Relaxed structures: I4/m Ti4O5(101) on R-3m B6P(10-11)

2 cells of Ti4O5(101) on 2 of B6P(10-11), with [1-1-1] along [1-10-1]; the film is strained by +2.7% and −2.6% in the plane and +0.5% along its normal. The learned potential PET-MAD placed the film on the substrate, for up to three pairs of terminations. DFT then relaxed up to 6 Å on each side of the interface, with the rest of the substrate held and the rest of the film rigid, and the same atoms of each slab alone.

The interface (96 B, 40 O, 16 P and 32 Ti atoms), relaxed in r2SCAN+rVV10:
184
Lattice="5.2341 0 0 -1.5804 9.8099 0 0 0 46.08" pbc="T T F"
P 1.048 4.36 6.568
P 2.875 9.265 6.568
B 2.199 1.526 7.415
B 3.554 2.469 7.358
B 4.026 6.431 7.415
B 0.147 7.373 7.358
B 3.708 0.77 7.766
B 2.019 3.204 7.767
B 0.3 5.675 7.766
B 3.846 8.109 7.767
B 4.657 2.037 8.64
B 3.535 3.653 8.64
B 1.25 6.941 8.64
B 0.128 8.558 8.64
B 2.183 0.376 8.712
B 1.116 1.918 8.711
B 4.01 5.281 8.712
B 2.943 6.823 8.711
B 3.676 0.843 9.545
B 2.073 3.152 9.546
B 0.269 5.748 9.545
B 3.9 8.057 9.546
B 3.642 2.53 10.009
B 0.235 7.434 10.009
B 2.183 1.517 10.193
B 4.01 6.422 10.193
P 1.09 4.393 10.599
P 2.917 9.298 10.599
P 4.639 3.222 11.485
P 1.231 8.127 11.485
B 1.724 1.198 11.857
B 3.551 6.103 11.857
B 0.253 0.176 12.065
B 2.08 5.081 12.065
B 0.229 1.857 12.533
B 3.647 4.471 12.533
B 2.055 6.762 12.533
B 0.24 9.376 12.533
B 2.794 0.799 13.345
B 1.724 2.339 13.345
B -0.613 5.704 13.345
B 3.551 7.244 13.345
B 4.513 0.641 13.466
B 2.176 4.006 13.466
B 1.106 5.546 13.466
B -1.232 8.911 13.466
B 0.253 1.874 14.278
B 3.671 4.488 14.278
B 2.08 6.779 14.278
B 0.264 9.393 14.278
B 1.82 1.264 14.746
B 3.647 6.169 14.746
B 0.349 0.242 14.954
B 2.176 5.147 14.954
P 4.496 3.123 15.326
P 1.088 8.028 15.326
P 2.812 1.953 16.223
P -0.596 6.858 16.223
B 1.724 4.834 16.595
B 3.551 9.739 16.595
B 0.253 3.812 16.803
B 2.08 8.717 16.803
B 3.636 0.588 17.271
B 1.82 3.202 17.271
B 0.229 5.493 17.271
B 3.647 8.107 17.271
B -0.103 1.07 18.083
B 2.794 4.435 18.083
B 1.724 5.975 18.083
B -0.613 9.34 18.083
B 0.349 2.737 18.204
B 4.513 4.277 18.204
B 2.176 7.642 18.204
B 1.106 9.182 18.204
B 3.66 0.605 19.016
B 1.845 3.219 19.016
B 0.253 5.51 19.016
B 3.671 8.124 19.016
B 1.82 4.9 19.484
B 3.647 9.805 19.484
B 0.349 3.878 19.692
B 2.176 8.783 19.692
P 2.673 1.846 20.044
P -0.739 6.768 20.071
P 0.998 0.677 20.967
P 2.805 5.594 20.965
B -0.096 3.554 21.308
B 1.71 8.478 21.387
B 3.687 2.521 21.485
B 0.221 7.464 21.579
B 0.013 1.927 21.987
B 3.649 4.207 21.956
B 1.805 6.838 22.039
B 0.206 9.145 22.09
B 2.691 2.987 22.845
B 0.971 3.185 22.79
B -0.093 4.682 22.794
B 3.78 1.441 22.896
B 0.292 6.352 22.928
B 2.761 8.086 22.893
B 1.736 9.589 22.899
B -0.774 7.905 22.987
B 0.026 1.989 23.74
B 3.696 4.186 23.683
B 1.81 6.812 23.767
B 0.215 9.131 23.874
B 0.035 3.659 24.243
B 3.695 2.563 24.255
B 0.296 7.438 24.39
B 1.731 8.477 24.357
P 2.636 5.314 24.722
P 1.02 0.903 24.964
Ti 2.045 6.975 26.112
Ti 2.886 1.964 26.218
Ti 0.378 8.992 26.346
Ti 0.877 4.308 26.381
O 4.481 3.119 26.682
O 3.736 8.009 26.665
O 3.544 0.396 27.097
Ti -0.568 6.383 27.23
Ti 0.091 1.436 27.435
O 2.778 5.463 27.436
O 1.779 2.797 27.726
O 1.032 7.633 27.789
Ti 3.48 3.937 28.137
Ti 2.78 8.786 28.165
O 0.057 4.91 28.535
O -0.61 9.784 28.521
O 4.503 2.338 29.173
O 3.808 7.272 29.205
Ti 1.068 3.41 29.539
Ti 0.326 8.353 29.582
O 2.871 4.451 30.007
O 2.099 9.397 29.984
Ti 0.112 0.839 30.317
Ti -0.715 5.753 30.348
O 1.856 1.847 30.569
O 1.049 6.747 30.583
Ti 3.63 2.736 30.962
Ti 2.827 7.635 30.956
O 0.103 4.094 31.302
O -0.676 9.005 31.321
Ti 2.74 0.355 31.607
Ti 1.95 5.26 31.607
O 4.522 1.345 32.17
O 3.731 6.25 32.17
O 2.781 3.662 32.617
O 1.991 8.567 32.617
Ti -0.673 4.65 33.184
Ti -1.464 9.555 33.184
O 1.944 0.899 33.46
O 1.154 5.804 33.46
Ti 3.592 2.239 33.835
Ti 2.802 7.144 33.835
O 0.18 3.197 34.156
O -0.61 8.102 34.156
Ti 1.991 4.156 34.533
Ti 1.201 9.061 34.533
O 4.49 0.574 34.824
O 3.7 5.479 34.824
Ti 1.091 1.733 35.127
Ti 0.301 6.638 35.127
O 2.932 2.697 35.658
O 2.142 7.602 35.658
O 1.918 0.171 36.26
O 1.127 5.076 36.26
Ti 3.748 1.081 36.683
Ti 2.958 5.986 36.683
O 0.311 2.235 36.987
O -0.479 7.14 36.987
Ti 2.062 3.551 37.25
Ti 1.272 8.456 37.25
O 3.808 4.529 37.727
O 3.017 9.434 37.727
Ti 1.177 0.803 38.277
O 2.797 1.912 38.338
Ti 0.386 5.708 38.277
O 2.007 6.817 38.338
Ti 4.558 2.889 38.538
Ti 3.768 7.794 38.538
O 0.986 4.079 38.849
O 0.195 8.983 38.849
O 0.182 1.582 39.541
O -0.609 6.487 39.541

The strained slab of I4/m Ti4O5(101) alone (40 O and 32 Ti atoms), relaxed in r2SCAN+rVV10:
72
Lattice="5.2341 0 0 -1.5804 9.8099 0 0 0 26.88" pbc="T T F"
O -0.321 3.184 6.818
O -1.111 8.088 6.819
Ti 3.241 2.043 6.879
Ti 2.451 6.948 6.879
Ti 1.29 4.204 7.277
Ti 0.499 9.109 7.277
O 3.931 0.406 7.562
O 3.141 5.311 7.562
Ti 0.464 1.551 7.897
Ti -0.326 6.456 7.897
O 2.188 2.677 8.459
Ti 3.934 3.784 8.54
O 1.397 7.582 8.459
Ti 3.143 8.689 8.54
O 0.453 4.854 9.069
O -0.337 9.759 9.069
O -0.289 2.352 9.703
O -1.079 7.257 9.703
Ti 1.483 3.426 10.194
Ti 0.693 8.331 10.194
O 3.238 4.474 10.443
O 2.448 9.379 10.443
Ti 0.385 0.803 10.872
Ti -0.406 5.707 10.872
O 2.171 1.816 11.151
O 1.381 6.721 11.151
Ti 3.957 2.744 11.468
Ti 3.167 7.649 11.468
O 0.438 4.078 11.862
O -0.353 8.983 11.862
Ti 3.073 0.341 12.131
Ti 2.283 5.246 12.131
O 4.855 1.331 12.694
O 4.064 6.236 12.694
O 3.114 3.648 13.141
O 2.324 8.553 13.141
Ti -0.341 4.636 13.708
Ti -1.131 9.541 13.708
O 2.277 0.884 13.984
O 1.487 5.79 13.984
Ti 3.925 2.225 14.36
Ti 3.135 7.13 14.36
O 0.513 3.183 14.68
O -0.277 8.088 14.68
Ti 2.324 4.142 15.058
Ti 1.534 9.047 15.058
O 4.823 0.56 15.348
O 4.033 5.465 15.348
Ti 1.424 1.719 15.652
Ti 0.634 6.624 15.652
O 3.265 2.683 16.183
O 2.475 7.588 16.183
O 2.251 0.157 16.785
O 1.46 5.062 16.785
Ti 4.081 1.067 17.208
Ti 3.291 5.972 17.208
O 0.644 2.221 17.512
O -0.146 7.126 17.512
Ti 2.395 3.537 17.774
Ti 1.605 8.442 17.774
O 4.141 4.515 18.251
O 3.35 9.42 18.251
Ti 1.51 0.788 18.801
Ti 0.719 5.693 18.801
O 3.13 1.898 18.863
O 2.34 6.803 18.863
Ti -0.343 2.875 19.062
Ti -1.134 7.78 19.062
O 1.319 4.064 19.373
O 0.528 8.969 19.373
O 0.515 1.567 20.065
O -0.276 6.472 20.065

The interface (96 B, 40 O, 16 P and 32 Ti atoms), relaxed in r2SCAN+rVV10:
184
Lattice="5.2341 0 0 -1.5804 9.8099 0 0 0 46.08" pbc="T T F"
P 1.048 4.36 6.655
P 2.875 9.265 6.655
B 3.554 2.469 7.445
B 0.147 7.373 7.445
B 2.199 1.526 7.502
B 4.026 6.431 7.502
B 3.708 0.77 7.853
B 2.019 3.204 7.854
B 0.3 5.675 7.853
B 3.846 8.109 7.854
B 4.657 2.037 8.727
B 3.535 3.653 8.727
B 1.25 6.941 8.727
B 0.128 8.558 8.727
B 2.183 0.376 8.799
B 1.116 1.918 8.798
B 4.01 5.281 8.799
B 2.943 6.823 8.798
B 3.676 0.843 9.632
B 2.073 3.152 9.633
B 0.269 5.748 9.632
B 3.9 8.057 9.633
B 3.642 2.53 10.096
B 0.235 7.434 10.096
B 2.183 1.517 10.28
B 4.01 6.422 10.28
P 1.09 4.393 10.686
P 2.917 9.298 10.686
P 4.639 3.222 11.572
P 1.231 8.127 11.572
B 1.724 1.198 11.944
B 3.551 6.103 11.944
B 0.253 0.176 12.152
B 2.08 5.081 12.152
B 0.229 1.857 12.62
B 3.647 4.471 12.62
B 2.055 6.762 12.62
B 0.24 9.376 12.62
B 2.794 0.799 13.432
B 1.724 2.339 13.432
B -0.613 5.704 13.432
B 3.551 7.244 13.432
B 4.513 0.641 13.553
B 2.176 4.006 13.553
B 1.106 5.546 13.553
B -1.232 8.911 13.553
B 0.253 1.874 14.365
B 3.671 4.488 14.365
B 2.08 6.779 14.365
B 0.264 9.393 14.365
B 1.82 1.264 14.833
B 3.647 6.169 14.833
B 0.349 0.242 15.041
B 2.176 5.147 15.041
P 4.496 3.123 15.413
P 1.088 8.028 15.413
P 2.812 1.953 16.31
P -0.596 6.858 16.31
B 1.724 4.834 16.682
B 3.551 9.739 16.682
B 0.253 3.812 16.89
B 2.08 8.717 16.89
B 3.636 0.588 17.358
B 1.82 3.202 17.358
B 0.229 5.493 17.358
B 3.647 8.107 17.358
B -0.103 1.07 18.17
B 2.794 4.435 18.17
B 1.724 5.975 18.17
B -0.613 9.34 18.17
B 0.349 2.737 18.291
B 4.513 4.277 18.291
B 2.176 7.642 18.291
B 1.106 9.182 18.291
B 3.66 0.605 19.103
B 1.845 3.219 19.103
B 0.253 5.51 19.103
B 3.671 8.124 19.103
B 1.82 4.9 19.571
B 3.647 9.805 19.571
B 0.349 3.878 19.779
B 2.176 8.783 19.779
P 2.668 1.863 20.121
P -0.735 6.755 20.177
P 0.982 0.684 21.029
P 2.809 5.601 21.079
B -0.087 3.577 21.44
B 1.708 8.455 21.417
B 3.653 2.591 21.557
B 0.268 7.412 21.682
B -0.028 1.934 22.044
B 3.659 4.244 22.107
B 0.209 9.121 22.083
B 1.831 6.842 22.177
B 1.681 9.65 22.814
B 3.685 1.48 22.872
B 2.797 8.121 22.88
B 2.643 2.997 22.956
B 0.942 3.112 22.95
B -0.056 4.661 23.028
B -0.706 7.934 23.038
B 0.377 6.38 23.173
B -0.1 1.842 23.767
B 3.656 4.172 23.828
B 0.226 9.239 23.839
B 1.93 6.962 23.986
B 3.618 2.495 24.324
B 1.978 8.752 24.287
B -0.088 3.432 24.427
B 0.337 7.697 24.601
P 0.219 0.272 24.769
P 2.95 5.534 24.881
O 0.265 3.53 25.889
O -0.277 7.835 25.962
Ti 3.75 2.297 26.513
Ti 3.042 7.054 26.542
O 2.113 1.187 26.899
Ti -0.539 4.951 27.082
O 1.221 6.058 27.076
Ti -1.072 9.7 27.109
O 3.033 3.803 27.476
O 2.346 8.717 27.456
Ti 1.237 2.858 27.7
Ti 0.543 7.779 27.808
O 4.848 1.526 28.098
O 3.964 6.556 28.247
Ti 3.088 0.383 28.447
Ti 2.268 5.303 28.522
O 0.418 4.31 28.924
O -0.298 9.222 29.019
O 2.082 1.985 29.461
O 1.267 6.856 29.574
Ti 0.314 0.937 29.945
Ti -0.542 5.801 29.951
O 2.176 9.652 30.327
O 2.941 4.71 30.355
Ti 1.279 3.434 30.705
Ti 0.541 8.378 30.731
O 4.743 2.465 30.957
O 4.006 7.375 30.994
Ti 2.948 1.55 31.302
Ti 2.225 6.466 31.346
O 1.282 0.205 31.701
O 0.491 5.111 31.701
Ti 3.893 3.958 31.98
Ti 3.102 8.864 31.98
O 2.111 2.969 32.543
O 1.32 7.874 32.543
O 3.851 0.651 32.99
O 3.061 5.556 32.99
Ti 1.282 4.568 33.557
Ti 0.491 9.473 33.557
O -0.546 3.415 33.833
O -1.336 8.32 33.833
Ti 3.04 2.074 34.209
Ti 2.25 6.979 34.209
O 1.196 1.116 34.545
O 0.405 6.021 34.545
Ti 4.607 0.163 34.865
Ti 3.817 5.068 34.865
O 2.132 3.719 35.212
O 1.342 8.624 35.212
Ti 0.283 2.57 35.5
Ti -0.507 7.474 35.5
O 3.728 1.595 36.071
O 2.938 6.499 36.071
O -0.589 4.177 36.535
O -1.379 9.082 36.535
Ti 2.873 3.206 37.102
Ti 2.082 8.111 37.102
O 1.024 2.054 37.386
O 0.234 6.959 37.386
Ti 4.547 0.726 37.781
Ti 3.756 5.631 37.781
O 1.92 4.622 38.102
O 1.13 9.527 38.102
Ti -0.097 3.619 38.42
Ti -0.887 8.524 38.42
Ti 2.007 1.257 38.844
O 3.658 2.351 38.849
Ti 1.216 6.162 38.844
O 2.868 7.256 38.849
O 0.446 0.299 39.494
O -0.344 5.204 39.494

The strained slab of I4/m Ti4O5(101) alone (40 O and 32 Ti atoms), relaxed in r2SCAN+rVV10:
72
Lattice="5.2341 0 0 -1.5804 9.8099 0 0 0 26.88" pbc="T T F"
O -0.252 3.368 6.859
O -1.042 8.273 6.859
O 1.638 1.231 7.392
Ti 3.339 2.269 7.386
O 0.848 6.136 7.392
Ti 2.549 7.174 7.386
Ti 0.097 0.063 7.782
Ti -0.694 4.968 7.782
O 2.662 3.904 8.131
O 1.872 8.809 8.131
Ti 0.874 2.906 8.433
Ti 0.083 7.811 8.433
O 4.337 1.61 8.926
O 3.547 6.515 8.926
Ti 2.526 0.438 9.108
Ti 1.735 5.343 9.108
O -0.044 4.355 9.661
O -0.835 9.26 9.661
O 1.596 1.996 10.161
O 0.806 6.901 10.161
Ti 5.045 0.954 10.722
Ti 4.255 5.859 10.722
O 2.472 4.774 10.995
O 1.682 9.678 10.995
Ti 0.827 3.494 11.382
Ti 0.037 8.399 11.382
O 4.288 2.516 11.677
O 3.498 7.421 11.677
Ti 2.492 1.57 11.982
Ti 1.702 6.475 11.982
O 0.85 0.274 12.374
O 0.06 5.178 12.374
Ti 3.461 4.027 12.652
Ti 2.671 8.931 12.652
O 1.679 3.037 13.216
O 0.889 7.942 13.216
O 3.42 0.719 13.663
O 2.63 5.624 13.663
Ti 0.85 4.636 14.229
Ti 0.06 9.541 14.229
O 4.257 3.483 14.506
O 3.467 8.388 14.506
Ti 2.609 2.142 14.881
Ti 1.819 7.047 14.881
O 0.764 1.184 15.218
O -0.026 6.088 15.218
Ti 4.176 0.231 15.538
Ti 3.386 5.136 15.538
O 1.701 3.787 15.885
O 0.911 8.692 15.885
Ti -0.149 2.638 16.172
Ti -0.939 7.543 16.172
O 3.296 1.663 16.743
O 2.506 6.567 16.743
O 4.214 4.245 17.208
O 3.424 9.15 17.208
Ti 2.441 3.274 17.774
Ti 1.651 8.179 17.774
O 0.593 2.122 18.059
O -0.198 7.027 18.059
Ti 4.115 0.794 18.454
Ti 3.325 5.699 18.454
O 1.489 4.69 18.774
O 0.699 9.595 18.774
Ti -0.528 3.687 19.092
Ti -1.319 8.592 19.092
Ti 1.575 1.325 19.516
O 3.226 2.419 19.522
Ti 0.785 6.23 19.516
O 2.436 7.324 19.522
O 0.015 0.367 20.167
O -0.775 5.272 20.167
